Relaxed crystal structures

Na2CeCl6 (R-3), relaxed in r2SCAN+rVV10:
{"group": "R-3", "cell": {"a": 6.984, "c": 17.394}, "sites": [["Na", "6c", 0, 0, 0.3304], ["Ce", "3a", 0, 0, 0], ["Cl", "18f", 0.0059, 0.3188, 0.0826]]}

Ba2ZnCl6 (P21/c), relaxed in r2SCAN+rVV10:
{"group": "P2_1/n", "cell": {"a": 6.548, "b": 7.788, "c": 9.529, "beta": 91.6}, "sites": [["Zn", "2a", 0, 0, 0], ["Ba", "4e", 0.9569, 0.5996, 0.2418], ["Cl", "4e", 0.0803, 0.9849, 0.2465], ["Cl", "4e", 0.685, 0.8346, 0.0403], ["Cl", "4e", 0.1672, 0.7101, 0.9559]]}
